Relaxed structures from a DFT study of these cases:
- HfCl4 adsorbed on a full inhibitor layer of ethanethiol (bound by EtSH → C2H5S* + ½ H2; 6.3 per nm²) on bare Ru(0001)
- the reaction [C2H5S]* + HfCl4 → Cl* + [C2H5S]HfCl3 at a full inhibitor layer of ethanethiol (bound by EtSH → C2H5S* + ½ H2; 6.3 per nm²) on bare Ru(0001)
- the reaction HfCl4 → HfCl3* + Cl* at a full inhibitor layer of ethanethiol (bound by EtSH → C2H5S* + ½ H2; 6.3 per nm²) on bare Ru(0001)
- HfCl4 adsorbed on a full inhibitor layer of ethanethiol (bound by EtSH → C2H5S* + ½ H2; 6.3 per nm²), less one molecule per cell, on bare Ru(0001)
- the reaction [C2H5S]* + HfCl4 → Cl* + [C2H5S]HfCl3 at a full inhibitor layer of ethanethiol (bound by EtSH → C2H5S* + ½ H2; 6.3 per nm²), less one molecule per cell, on bare Ru(0001)

They can include metastable forms and reference structures, such as a clean host or a free molecule. Learned potentials proposed many of the starting structures, and made any amorphous part.

A slab (C20H50Ru100S10), relaxed in r2SCAN+rVV10 with the first 50 atoms held:
180
Lattice="13.485 0 0 -6.7425 11.6784 0 0 0 25" pbc="T T F"
Ru 0 1.557 6
Ru 2.697 1.557 6
Ru 5.394 1.557 6
Ru 8.091 1.557 6
Ru 10.788 1.557 6
Ru -1.349 3.893 6
Ru 1.348 3.893 6
Ru 4.045 3.893 6
Ru 6.742 3.893 6
Ru 9.439 3.893 6
Ru -2.697 6.229 6
Ru 0 6.229 6
Ru 2.697 6.229 6
Ru 5.394 6.229 6
Ru 8.091 6.229 6
Ru -4.046 8.564 6
Ru -1.349 8.564 6
Ru 1.348 8.564 6
Ru 4.045 8.564 6
Ru 6.742 8.564 6
Ru -5.394 10.9 6
Ru -2.697 10.9 6
Ru 0 10.9 6
Ru 2.697 10.9 6
Ru 5.394 10.9 6
Ru 1.348 0.779 8.126
Ru 4.045 0.779 8.126
Ru 6.742 0.779 8.126
Ru 9.439 0.779 8.126
Ru 12.136 0.779 8.126
Ru 0 3.114 8.126
Ru 2.697 3.114 8.126
Ru 5.394 3.114 8.126
Ru 8.091 3.114 8.126
Ru 10.788 3.114 8.126
Ru -1.349 5.45 8.126
Ru 1.348 5.45 8.126
Ru 4.045 5.45 8.126
Ru 6.742 5.45 8.126
Ru 9.439 5.45 8.126
Ru -2.697 7.786 8.126
Ru 0 7.786 8.126
Ru 2.697 7.786 8.126
Ru 5.394 7.786 8.126
Ru 8.091 7.786 8.126
Ru -4.046 10.121 8.126
Ru -1.349 10.121 8.126
Ru 1.348 10.121 8.126
Ru 4.045 10.121 8.126
Ru 6.742 10.121 8.126
Ru -0.004 1.546 10.227
Ru 2.695 1.559 10.25
Ru 8.085 1.556 10.244
Ru -1.359 3.896 10.226
Ru 6.736 3.887 10.227
Ru 9.445 3.874 10.248
Ru -2.693 6.221 10.233
Ru 0.004 6.227 10.216
Ru 5.399 6.239 10.227
Ru 8.088 6.229 10.247
Ru -4.046 8.57 10.247
Ru -1.333 8.581 10.239
Ru 4.058 8.565 10.24
Ru 6.741 8.564 10.238
Ru 0.009 10.892 10.219
Ru 5.39 1.57 10.253
Ru 10.796 1.552 10.256
Ru 1.352 3.922 10.265
Ru 4.074 3.878 10.265
Ru 2.687 6.206 10.26
Ru 1.358 8.568 10.265
Ru -5.393 10.887 10.258
Ru -2.697 10.883 10.252
Ru 2.685 10.882 10.259
Ru 5.385 10.902 10.251
Ru 6.766 0.748 12.278
Ru 1.366 0.778 12.302
Ru 4.017 0.773 12.299
Ru 9.471 0.814 12.324
Ru 12.153 0.767 12.326
Ru -0.021 3.084 12.255
Ru 2.697 3.113 12.289
Ru 8.083 3.107 12.307
Ru -1.365 5.415 12.286
Ru 9.472 5.424 12.291
Ru 4.045 5.475 12.309
Ru 6.702 5.497 12.291
Ru 8.099 7.726 12.336
Ru -2.71 7.789 12.299
Ru -0.033 7.769 12.293
Ru 2.759 7.801 12.299
Ru 5.404 7.788 12.282
Ru -1.379 10.083 12.328
Ru 4.079 10.109 12.277
Ru 6.741 10.102 12.333
Ru 10.768 3.068 12.351
Ru -4.08 10.141 12.359
Ru 1.445 10.09 12.547
Ru 5.35 3.046 12.552
Ru 1.391 5.44 12.564
S 6.774 4.097 14.033
S -0.222 6.306 14.014
S -0.064 10.96 13.997
S 0.043 1.691 14.072
S -3.946 6.94 14.064
S 2.929 4.868 14.207
S 9.73 2.083 14.301
S 2.404 8.843 14.323
S -5.464 9.796 14.259
S 4.657 1.613 14.351
H 4.426 10.144 14.912
H 4.638 8.415 15.084
H 2.463 1.568 15.302
H 0.58 3.627 15.334
C 3.947 9.238 15.291
H 11.584 0.912 15.376
H -1.135 3.218 15.421
H 10.052 0.072 15.497
H 1.228 0.214 15.472
C -0.126 2.822 15.546
H 2.436 6.793 15.541
C 10.528 1.043 15.609
C 3.409 1.975 15.649
H 3.281 3.05 15.727
C 3.071 5.931 15.732
H 4.108 6.272 15.727
H -1.067 7.659 15.694
H 5.181 3.907 15.804
C 6.216 4.244 15.793
C -0.436 6.774 15.79
C -3.976 7.45 15.833
H -3.899 8.536 15.801
C -5.404 10.852 15.762
C 0.241 11.257 15.789
H 1.313 11.442 15.866
H 6.441 0.508 15.965
H 6.244 5.311 16.009
H 7.373 7.298 15.983
H 0.543 7.097 16.146
H -1.925 5.256 16.183
H -4.399 10.703 16.165
H -3.077 7.039 16.286
H 7.074 2.384 16.448
H 6.024 10.723 16.364
C 8.26 6.971 16.531
H -1.278 9.884 16.46
H 8.146 3.757 16.633
H 8.256 5.885 16.592
H 0.375 9.255 16.569
C 7.106 3.441 16.713
C -1.062 5.717 16.671
C -0.241 10.144 16.689
C 7.007 10.443 16.747
C 3.591 9.325 16.766
H 4.079 0.297 16.855
C 0.097 2.195 16.904
H -0.355 4.931 16.92
H 7.005 9.366 16.92
C 3.881 1.366 16.958
C 10.278 1.618 16.989
H 1.135 1.9 17.047
H 1.757 4.706 16.951
C 2.717 5.22 17.022
H 2.926 10.167 16.97
H -0.529 1.318 17.054
H 10.68 2.631 17.082
H 3.081 8.417 17.093
H 9.21 1.664 17.207
H 4.802 1.842 17.302
H 3.469 4.483 17.31
H 4.487 9.448 17.378
H 8.214 7.372 17.548
H -1.395 6.172 17.608
H 3.128 1.494 17.741
H -0.156 2.913 17.69
H -0.192 10.464 17.734
H 7.154 10.943 17.71
H 10.751 0.995 17.755
H 6.783 3.553 17.753
H 2.644 5.949 17.835

A slab (C18ClH45Ru100S9), relaxed in r2SCAN+rVV10 with the first 50 atoms held:
173
Lattice="13.485 0 0 -6.7425 11.6784 0 0 0 30" pbc="T T F"
Ru 0 1.557 6
Ru 2.697 1.557 6
Ru 5.394 1.557 6
Ru 8.091 1.557 6
Ru 10.788 1.557 6
Ru -1.349 3.893 6
Ru 1.348 3.893 6
Ru 4.045 3.893 6
Ru 6.742 3.893 6
Ru 9.439 3.893 6
Ru -2.697 6.229 6
Ru 0 6.229 6
Ru 2.697 6.229 6
Ru 5.394 6.229 6
Ru 8.091 6.229 6
Ru -4.046 8.564 6
Ru -1.349 8.564 6
Ru 1.348 8.564 6
Ru 4.045 8.564 6
Ru 6.742 8.564 6
Ru -5.394 10.9 6
Ru -2.697 10.9 6
Ru 0 10.9 6
Ru 2.697 10.9 6
Ru 5.394 10.9 6
Ru 1.348 0.779 8.126
Ru 4.045 0.779 8.126
Ru 6.742 0.779 8.126
Ru 9.439 0.779 8.126
Ru 12.136 0.779 8.126
Ru 0 3.114 8.126
Ru 2.697 3.114 8.126
Ru 5.394 3.114 8.126
Ru 8.091 3.114 8.126
Ru 10.788 3.114 8.126
Ru -1.349 5.45 8.126
Ru 1.348 5.45 8.126
Ru 4.045 5.45 8.126
Ru 6.742 5.45 8.126
Ru 9.439 5.45 8.126
Ru -2.697 7.786 8.126
Ru 0 7.786 8.126
Ru 2.697 7.786 8.126
Ru 5.394 7.786 8.126
Ru 8.091 7.786 8.126
Ru -4.046 10.121 8.126
Ru -1.349 10.121 8.126
Ru 1.348 10.121 8.126
Ru 4.045 10.121 8.126
Ru 6.742 10.121 8.126
Ru 10.789 1.547 10.24
Ru -0.001 1.554 10.23
Ru 2.699 1.551 10.25
Ru 5.391 1.564 10.244
Ru 8.097 1.554 10.234
Ru 4.059 3.889 10.238
Ru 9.44 3.882 10.244
Ru -2.691 6.222 10.226
Ru 0.004 6.221 10.22
Ru 5.402 6.243 10.23
Ru -1.34 8.569 10.234
Ru 4.044 8.561 10.25
Ru 6.747 8.558 10.222
Ru -0.002 10.904 10.226
Ru 5.385 10.897 10.236
Ru -1.352 3.895 10.254
Ru 1.349 3.913 10.275
Ru 6.756 3.891 10.252
Ru 2.686 6.214 10.258
Ru 8.088 6.244 10.269
Ru 1.356 8.539 10.266
Ru -4.056 8.556 10.257
Ru -5.388 10.89 10.255
Ru -2.692 10.9 10.253
Ru 2.699 10.895 10.253
Ru 1.341 0.778 12.3
Ru 4.016 0.776 12.338
Ru 6.735 0.795 12.289
Ru 9.47 0.805 12.298
Ru 12.136 0.76 12.287
Ru -0.035 3.103 12.308
Ru 2.745 3.097 12.313
Ru 5.41 3.093 12.281
Ru 8.047 3.128 12.335
Ru 10.76 3.086 12.304
Ru -1.341 5.438 12.291
Ru 4.069 5.447 12.292
Ru 6.719 5.392 12.321
Ru 9.501 5.425 12.294
Ru -2.697 7.787 12.269
Ru -0.007 7.792 12.311
Ru 2.733 7.822 12.339
Ru 5.415 7.759 12.297
Ru -1.332 10.106 12.31
Ru 1.358 10.119 12.294
Ru 4.015 10.124 12.335
Ru 6.74 10.139 12.291
Ru -4.017 10.168 12.339
Ru 8.163 7.769 12.537
Ru 1.381 5.425 12.557
S -0.123 1.592 14.037
S 6.656 8.653 13.988
S 0.004 10.973 14.017
S 2.917 4.604 14.067
S -0.18 6.243 14.066
S -3.809 7.012 14.113
S 7.391 4.328 14.29
S 3.494 8.861 14.3
S -3.271 11.231 14.309
Cl 9.837 1.949 14.426
H 5.72 2.618 14.834
H 2.114 1.236 15.343
C 6.095 3.519 15.334
H 5.278 4.233 15.41
H 1.356 8.906 15.388
H -5.418 11.335 15.379
H 4.781 11.614 15.536
C 2.263 0.18 15.558
H 5.182 6.85 15.65
H -2.379 8.104 15.629
H -3.974 8.836 15.637
C 2.315 9.372 15.617
H 2.206 10.454 15.556
H 5.728 0.633 15.665
H -1.576 5.252 15.706
C -3.445 7.884 15.704
C -0.709 1.671 15.798
H 12.022 2.457 15.784
H 0.075 4.636 15.813
C -0.526 5.546 15.761
C 6.534 8.481 15.814
C -0.24 11.549 15.762
C 2.86 4.992 15.876
H 6.852 6.344 15.882
H 7.444 0.354 16.03
H 2.059 5.717 15.988
H 3.803 5.492 16.097
H 5.778 9.219 16.084
C 6.106 7.081 16.182
H 7.494 8.78 16.238
C 12.209 0.352 16.278
H 0.146 1.991 16.397
H -1.569 9.983 16.376
H 3.477 3.034 16.536
H 1.731 3.251 16.467
H 6.259 11.306 16.467
H 7.589 2.583 16.584
C 6.699 3.205 16.691
C 2.67 3.748 16.712
C -0.657 10.464 16.729
H -0.897 7.389 16.832
H -3.269 6.104 16.918
C -0.255 6.511 16.895
H 0.776 6.867 16.901
C -3.788 7.065 16.927
H 0.114 9.708 16.856
H 8.63 6.859 16.993
H 3.064 7.867 16.99
C 2.863 8.94 16.967
C -3.969 11.65 16.971
H 3.717 0.496 17.136
H 11.658 0.505 17.212
H 6.996 4.126 17.2
H 3.797 9.459 17.195
H -3.805 10.593 17.196
H 5.98 2.678 17.327
H 5.933 7.005 17.261
H 2.045 0.358 17.691
H -0.863 10.906 17.709
H 2.659 4.003 17.775
H -3.487 7.602 17.832
H 2.152 9.172 17.767
H -0.448 6.022 17.855

A slab (C18Cl4H45HfRu100S9), relaxed in r2SCAN+rVV10 with the first 50 atoms held:
177
Lattice="13.485 0 0 -6.7425 11.6784 0 0 0 30" pbc="T T F"
Ru 0 1.557 6
Ru 2.697 1.557 6
Ru 5.394 1.557 6
Ru 8.091 1.557 6
Ru 10.788 1.557 6
Ru -1.349 3.893 6
Ru 1.348 3.893 6
Ru 4.045 3.893 6
Ru 6.742 3.893 6
Ru 9.439 3.893 6
Ru -2.697 6.229 6
Ru 0 6.229 6
Ru 2.697 6.229 6
Ru 5.394 6.229 6
Ru 8.091 6.229 6
Ru -4.046 8.564 6
Ru -1.349 8.564 6
Ru 1.348 8.564 6
Ru 4.045 8.564 6
Ru 6.742 8.564 6
Ru -5.394 10.9 6
Ru -2.697 10.9 6
Ru 0 10.9 6
Ru 2.697 10.9 6
Ru 5.394 10.9 6
Ru 1.348 0.779 8.126
Ru 4.045 0.779 8.126
Ru 6.742 0.779 8.126
Ru 9.439 0.779 8.126
Ru 12.136 0.779 8.126
Ru 0 3.114 8.126
Ru 2.697 3.114 8.126
Ru 5.394 3.114 8.126
Ru 8.091 3.114 8.126
Ru 10.788 3.114 8.126
Ru -1.349 5.45 8.126
Ru 1.348 5.45 8.126
Ru 4.045 5.45 8.126
Ru 6.742 5.45 8.126
Ru 9.439 5.45 8.126
Ru -2.697 7.786 8.126
Ru 0 7.786 8.126
Ru 2.697 7.786 8.126
Ru 5.394 7.786 8.126
Ru 8.091 7.786 8.126
Ru -4.046 10.121 8.126
Ru -1.349 10.121 8.126
Ru 1.348 10.121 8.126
Ru 4.045 10.121 8.126
Ru 6.742 10.121 8.126
Ru -0.001 1.559 10.22
Ru 8.09 1.559 10.25
Ru 1.358 3.884 10.239
Ru 4.052 3.89 10.233
Ru 6.739 3.891 10.233
Ru 9.427 3.89 10.25
Ru -2.687 6.226 10.236
Ru 5.385 6.233 10.248
Ru 8.09 6.219 10.238
Ru -4.032 8.558 10.227
Ru -1.343 8.558 10.249
Ru 4.046 8.564 10.244
Ru 6.743 8.562 10.227
Ru -2.693 10.89 10.238
Ru 0.003 10.897 10.235
Ru 2.704 10.897 10.248
Ru 5.399 10.908 10.247
Ru 10.794 1.54 10.253
Ru 2.678 1.553 10.289
Ru 5.4 1.563 10.256
Ru -1.342 3.903 10.262
Ru 0.006 6.227 10.253
Ru 2.697 6.228 10.252
Ru 1.356 8.56 10.261
Ru -5.391 10.92 10.278
Ru 4.058 0.782 12.301
Ru 6.726 0.801 12.311
Ru 9.445 0.797 12.322
Ru 12.119 0.759 12.317
Ru 0.009 3.145 12.297
Ru 2.712 3.146 12.329
Ru 5.421 3.12 12.325
Ru 8.106 3.103 12.328
Ru 10.772 3.118 12.293
Ru -1.361 5.44 12.343
Ru 6.77 5.428 12.269
Ru 9.386 5.444 12.311
Ru 1.327 5.46 12.314
Ru 4.059 5.471 12.321
Ru -2.705 7.81 12.313
Ru 0.045 7.765 12.343
Ru 2.74 7.819 12.341
Ru 5.428 7.767 12.308
Ru 8.109 7.778 12.279
Ru -4.011 10.114 12.303
Ru -1.34 10.098 12.291
Ru 1.348 10.127 12.311
Ru 4.034 10.131 12.322
Ru 6.733 10.115 12.306
Ru 1.393 0.759 12.543
S -0.21 1.705 14.014
S 4.11 3.921 14.037
S -2.821 6.267 14.007
S 6.825 8.514 14.005
S -0.098 10.915 14.019
S -3.929 11.47 14.149
S 9.322 2.249 14.17
S 0.479 6.367 14.273
S 3.605 8.93 14.29
H 7.26 1.698 15.246
H 7.004 5.933 15.226
H 2.705 6.459 15.274
H 2.421 10.768 15.273
H -1.903 9.083 15.377
H -5.819 10.799 15.391
H 5.325 6.436 15.461
H 1.54 9.253 15.471
C 8.131 2.25 15.605
C 2.518 9.72 15.554
H 11.274 0.44 15.669
H -1.339 2.815 15.743
H 7.845 3.295 15.738
C 1.693 6.398 15.678
C -4.901 11.29 15.717
H 4.423 1.637 15.789
C -0.684 1.942 15.788
C 4.53 3.781 15.84
C -2.803 6.366 15.848
C 6.341 6.556 15.84
C 6.752 8.005 15.774
C -0.605 10.737 15.791
H 5.615 3.877 15.875
H 1.627 4.255 15.876
H -0.307 8.594 15.908
H -1.399 11.474 15.917
H 1.61 0.625 16.041
H 10.473 4.233 16.094
H -1.744 6.465 16.101
H -3.319 7.294 16.102
C -1.093 9.333 16.066
H 7.745 8.188 16.186
C 12.091 0.724 16.336
H 0.218 2.214 16.339
H 4.079 4.638 16.341
H 8.967 5.13 16.266
H 1.488 7.292 16.269
H 6.024 8.664 16.254
H 2.966 2.412 16.407
C 4.056 2.462 16.402
H -3.888 9.524 16.427
H 0.254 11.024 16.402
H 6.022 11.549 16.424
C 1.451 5.14 16.492
C 10.036 5.156 16.482
H 9.112 0.651 16.682
H 0.419 5.099 16.849
C -4.18 10.51 16.789
C 8.733 1.657 16.86
H 6.378 6.176 16.868
C 3.121 9.537 16.933
H 4.084 10.044 17.015
H -1.451 9.247 17.096
H -3.281 11.026 17.131
H 9.556 2.267 17.236
H 3.282 8.48 17.154
H 11.68 0.937 17.326
H 4.416 2.333 17.427
H 2.112 5.105 17.365
H 7.973 1.597 17.644
H 10.168 5.18 17.567
H 2.46 9.945 17.705
H -4.839 10.374 17.651
Cl 6.903 3.966 18.807
Cl 8.257 7.504 19.017
Cl 4.485 6.841 19.19
Hf 6.592 6.063 19.72
Cl 6.73 5.877 22.01

A slab (C18Cl4H45HfRu100S9), relaxed in r2SCAN+rVV10 with the first 50 atoms held:
177
Lattice="13.485 0 0 -6.7425 11.6784 0 0 0 30" pbc="T T F"
Ru 0 1.557 6
Ru 2.697 1.557 6
Ru 5.394 1.557 6
Ru 8.091 1.557 6
Ru 10.788 1.557 6
Ru -1.349 3.893 6
Ru 1.348 3.893 6
Ru 4.045 3.893 6
Ru 6.742 3.893 6
Ru 9.439 3.893 6
Ru -2.697 6.229 6
Ru 0 6.229 6
Ru 2.697 6.229 6
Ru 5.394 6.229 6
Ru 8.091 6.229 6
Ru -4.046 8.564 6
Ru -1.349 8.564 6
Ru 1.348 8.564 6
Ru 4.045 8.564 6
Ru 6.742 8.564 6
Ru -5.394 10.9 6
Ru -2.697 10.9 6
Ru 0 10.9 6
Ru 2.697 10.9 6
Ru 5.394 10.9 6
Ru 1.348 0.779 8.126
Ru 4.045 0.779 8.126
Ru 6.742 0.779 8.126
Ru 9.439 0.779 8.126
Ru 12.136 0.779 8.126
Ru 0 3.114 8.126
Ru 2.697 3.114 8.126
Ru 5.394 3.114 8.126
Ru 8.091 3.114 8.126
Ru 10.788 3.114 8.126
Ru -1.349 5.45 8.126
Ru 1.348 5.45 8.126
Ru 4.045 5.45 8.126
Ru 6.742 5.45 8.126
Ru 9.439 5.45 8.126
Ru -2.697 7.786 8.126
Ru 0 7.786 8.126
Ru 2.697 7.786 8.126
Ru 5.394 7.786 8.126
Ru 8.091 7.786 8.126
Ru -4.046 10.121 8.126
Ru -1.349 10.121 8.126
Ru 1.348 10.121 8.126
Ru 4.045 10.121 8.126
Ru 6.742 10.121 8.126
Ru 0 1.56 10.223
Ru 8.095 1.555 10.243
Ru -1.348 3.905 10.247
Ru 1.352 3.887 10.231
Ru 4.05 3.891 10.232
Ru 9.434 3.891 10.25
Ru -2.69 6.229 10.23
Ru 5.384 6.231 10.249
Ru 8.09 6.223 10.244
Ru -4.033 8.558 10.225
Ru -1.344 8.558 10.249
Ru 4.042 8.562 10.241
Ru 6.74 8.563 10.231
Ru -2.691 10.89 10.238
Ru 0.001 10.899 10.232
Ru 2.699 10.894 10.241
Ru 2.675 1.551 10.282
Ru 5.397 1.568 10.26
Ru 10.791 1.55 10.254
Ru 6.742 3.887 10.25
Ru 0.004 6.228 10.256
Ru 2.696 6.228 10.261
Ru 1.351 8.559 10.264
Ru -5.392 10.917 10.275
Ru 5.403 10.911 10.252
Ru 4.071 0.774 12.299
Ru 6.738 0.81 12.309
Ru 9.459 0.804 12.316
Ru 12.121 0.761 12.32
Ru 0.004 3.146 12.292
Ru 2.698 3.147 12.311
Ru 5.425 3.119 12.347
Ru 8.067 3.12 12.281
Ru 10.737 3.102 12.315
Ru -1.373 5.433 12.334
Ru 6.764 5.435 12.273
Ru 9.379 5.43 12.32
Ru 1.319 5.46 12.324
Ru 4.05 5.47 12.325
Ru -2.708 7.809 12.315
Ru 0.037 7.758 12.348
Ru 2.731 7.828 12.348
Ru 5.418 7.768 12.311
Ru 8.105 7.784 12.284
Ru -4.002 10.126 12.296
Ru -1.339 10.098 12.298
Ru 1.352 10.129 12.312
Ru 4.035 10.129 12.303
Ru 6.732 10.109 12.316
Ru 1.395 0.751 12.569
S -0.147 1.703 14.003
S 4.033 3.896 14.024
S -2.807 6.264 14.001
S 6.808 8.469 14.032
S -0.088 10.946 14.013
S -3.931 11.475 14.148
S 9.927 1.994 14.288
S 0.504 6.395 14.297
S 3.572 9.016 14.292
H 7.58 2.099 14.894
H 8.393 3.638 15.205
H 5.914 5.893 15.172
H 7.678 5.961 15.183
H 2.576 10.998 15.221
C 8.482 2.554 15.309
H 2.733 6.353 15.264
H -1.907 9.199 15.411
H 1.593 9.573 15.578
C 2.608 9.962 15.561
H -5.644 10.681 15.598
C 6.778 6.29 15.713
C 1.747 6.606 15.656
C -0.206 2.103 15.801
H -0.765 3.041 15.821
C -2.707 6.46 15.829
C 6.711 7.799 15.757
H -4.128 9.792 15.813
C -4.57 10.789 15.755
C -0.672 10.914 15.766
H -1.478 11.648 15.778
H 5.35 2.046 15.889
C 3.982 3.706 15.87
H 1.752 7.655 15.942
H -1.695 6.834 15.99
H 0.825 2.315 16.087
H 3.072 3.137 16.071
H -2.405 4.345 16.094
H -3.427 7.241 16.086
H -0.354 8.802 16.13
C -1.164 9.534 16.14
H 6.109 3.608 16.167
H 5.761 8.173 16.151
H 11.609 0.839 16.261
H 3.87 4.711 16.278
H 7.546 8.246 16.303
C 5.222 3.012 16.379
H 0.151 11.268 16.392
H 1.243 4.685 16.513
H 9.465 4.9 16.536
H 13.173 0.088 16.592
C 12.619 1.025 16.629
C -2.963 5.161 16.557
C 8.713 2.128 16.749
H 6.789 5.864 16.72
H 8.799 1.041 16.82
C 1.319 5.73 16.819
H 2.157 0.977 16.855
C 3.302 9.824 16.902
H 4.32 10.213 16.85
C -4.215 11.635 16.957
H 3.607 0.006 17.106
H -1.612 9.54 17.14
H 9.633 2.558 17.15
H 0.34 6.034 17.199
H 3.357 8.779 17.218
H 7.881 2.447 17.384
H 5.153 2.857 17.46
H -2.655 5.244 17.603
H 2.036 5.798 17.642
H 12.558 1.34 17.675
H 2.768 10.383 17.678
H -4.66 11.206 17.859
Cl 4.812 6.5 18.803
Cl 8.592 7 18.946
Cl 6.308 9.992 19.068
Hf 6.538 7.776 19.661
Cl 6.47 7.631 21.957

A slab (C18H45Ru100S9), relaxed in r2SCAN+rVV10 with the first 50 atoms held:
172
Lattice="13.485 0 0 -6.7425 11.6784 0 0 0 25" pbc="T T F"
Ru 0 1.557 6
Ru 2.697 1.557 6
Ru 5.394 1.557 6
Ru 8.091 1.557 6
Ru 10.788 1.557 6
Ru -1.349 3.893 6
Ru 1.348 3.893 6
Ru 4.045 3.893 6
Ru 6.742 3.893 6
Ru 9.439 3.893 6
Ru -2.697 6.229 6
Ru 0 6.229 6
Ru 2.697 6.229 6
Ru 5.394 6.229 6
Ru 8.091 6.229 6
Ru -4.046 8.564 6
Ru -1.349 8.564 6
Ru 1.348 8.564 6
Ru 4.045 8.564 6
Ru 6.742 8.564 6
Ru -5.394 10.9 6
Ru -2.697 10.9 6
Ru 0 10.9 6
Ru 2.697 10.9 6
Ru 5.394 10.9 6
Ru 1.348 0.779 8.126
Ru 4.045 0.779 8.126
Ru 6.742 0.779 8.126
Ru 9.439 0.779 8.126
Ru 12.136 0.779 8.126
Ru 0 3.114 8.126
Ru 2.697 3.114 8.126
Ru 5.394 3.114 8.126
Ru 8.091 3.114 8.126
Ru 10.788 3.114 8.126
Ru -1.349 5.45 8.126
Ru 1.348 5.45 8.126
Ru 4.045 5.45 8.126
Ru 6.742 5.45 8.126
Ru 9.439 5.45 8.126
Ru -2.697 7.786 8.126
Ru 0 7.786 8.126
Ru 2.697 7.786 8.126
Ru 5.394 7.786 8.126
Ru 8.091 7.786 8.126
Ru -4.046 10.121 8.126
Ru -1.349 10.121 8.126
Ru 1.348 10.121 8.126
Ru 4.045 10.121 8.126
Ru 6.742 10.121 8.126
Ru -0.008 1.561 10.238
Ru 8.089 1.559 10.247
Ru 1.357 3.892 10.241
Ru 4.051 3.89 10.237
Ru 6.735 3.887 10.236
Ru -2.688 6.226 10.235
Ru 8.089 6.22 10.24
Ru -4.039 8.562 10.224
Ru 6.741 8.562 10.229
Ru -2.699 10.898 10.244
Ru -0.003 10.9 10.24
Ru 2.703 10.897 10.248
Ru 5.387 10.905 10.242
Ru 10.791 1.543 10.251
Ru 2.697 1.563 10.263
Ru 5.394 1.564 10.256
Ru -1.344 3.905 10.263
Ru 9.426 3.892 10.25
Ru 0.003 6.229 10.254
Ru 2.694 6.227 10.252
Ru 5.385 6.235 10.251
Ru -1.346 8.565 10.253
Ru 1.357 8.557 10.259
Ru 4.048 8.564 10.25
Ru -5.39 10.903 10.254
Ru 1.335 0.789 12.309
Ru 4.005 0.758 12.33
Ru 6.727 0.799 12.32
Ru 9.438 0.793 12.323
Ru 12.121 0.764 12.312
Ru 0 3.142 12.303
Ru 2.708 3.128 12.329
Ru 5.414 3.112 12.33
Ru 8.104 3.101 12.326
Ru 10.765 3.123 12.295
Ru 6.768 5.425 12.273
Ru 9.382 5.445 12.314
Ru 1.32 5.46 12.315
Ru 4.058 5.474 12.322
Ru -2.709 7.807 12.301
Ru 0.045 7.771 12.343
Ru 2.744 7.816 12.342
Ru 5.429 7.763 12.322
Ru 8.114 7.784 12.28
Ru -4.018 10.137 12.314
Ru -1.336 10.105 12.307
Ru 1.352 10.123 12.305
Ru 4.035 10.136 12.329
Ru 6.746 10.127 12.297
Ru -1.367 5.449 12.35
S -0.13 1.645 14.025
S 4.112 3.939 14.035
S -2.831 6.29 14.005
S 6.852 8.558 13.996
S -0.03 10.913 14.026
S 9.365 2.256 14.155
S 0.471 6.37 14.271
S 3.639 8.898 14.287
S -3.34 11.174 14.288
H -5.551 11.101 15.222
H 7.315 1.784 15.286
H 2.692 6.461 15.283
H 2.478 10.709 15.339
H 1.976 0.972 15.55
H 7.319 6.141 15.517
H 1.579 9.196 15.468
H 11.328 0.198 15.557
C 8.193 2.352 15.6
H 5.594 6.495 15.624
H -1.861 9.227 15.615
C 2.56 9.648 15.579
C -4.625 11.57 15.554
H -1.489 2.609 15.694
H 7.909 3.404 15.669
C 1.68 6.351 15.677
H 4.654 1.745 15.775
C -0.751 1.807 15.76
C 4.649 3.891 15.809
H 5.722 4.08 15.764
H 1.674 4.196 15.763
C -2.806 6.485 15.836
C 6.839 8.222 15.805
C -0.432 10.805 15.836
C 6.572 6.753 16.033
H -0.248 8.652 16.015
H -1.18 11.583 15.988
H -1.786 6.802 16.061
H -3.495 7.305 16.051
C 12.119 0.513 16.242
H -2.512 4.393 16.232
H 7.809 8.553 16.181
H 6.049 8.854 16.216
C -0.973 9.444 16.208
H 4.159 4.724 16.314
H 9.286 4.904 16.293
H 1.447 7.206 16.316
H 6.116 11.39 16.29
H 0.092 2.14 16.369
C 4.326 2.554 16.432
C 1.466 5.044 16.421
H 0.48 11.069 16.372
C 10.306 5.2 16.538
H 3.252 2.444 16.588
H 9.119 0.792 16.776
H 0.43 4.957 16.76
C 8.814 1.835 16.878
H -3.976 9.988 16.886
C -4.181 11.061 16.912
C 3.148 9.411 16.957
H 6.59 6.513 17.101
H 3.312 8.346 17.141
H 4.105 9.922 17.072
H 11.692 0.648 17.241
H 9.696 2.415 17.157
H -3.27 11.56 17.25
H 2.116 4.981 17.299
H -1.238 9.423 17.27
H 4.825 2.45 17.4
H 10.382 5.322 17.623
H 8.092 1.899 17.698
H 2.472 9.787 17.733
H -4.961 11.24 17.659
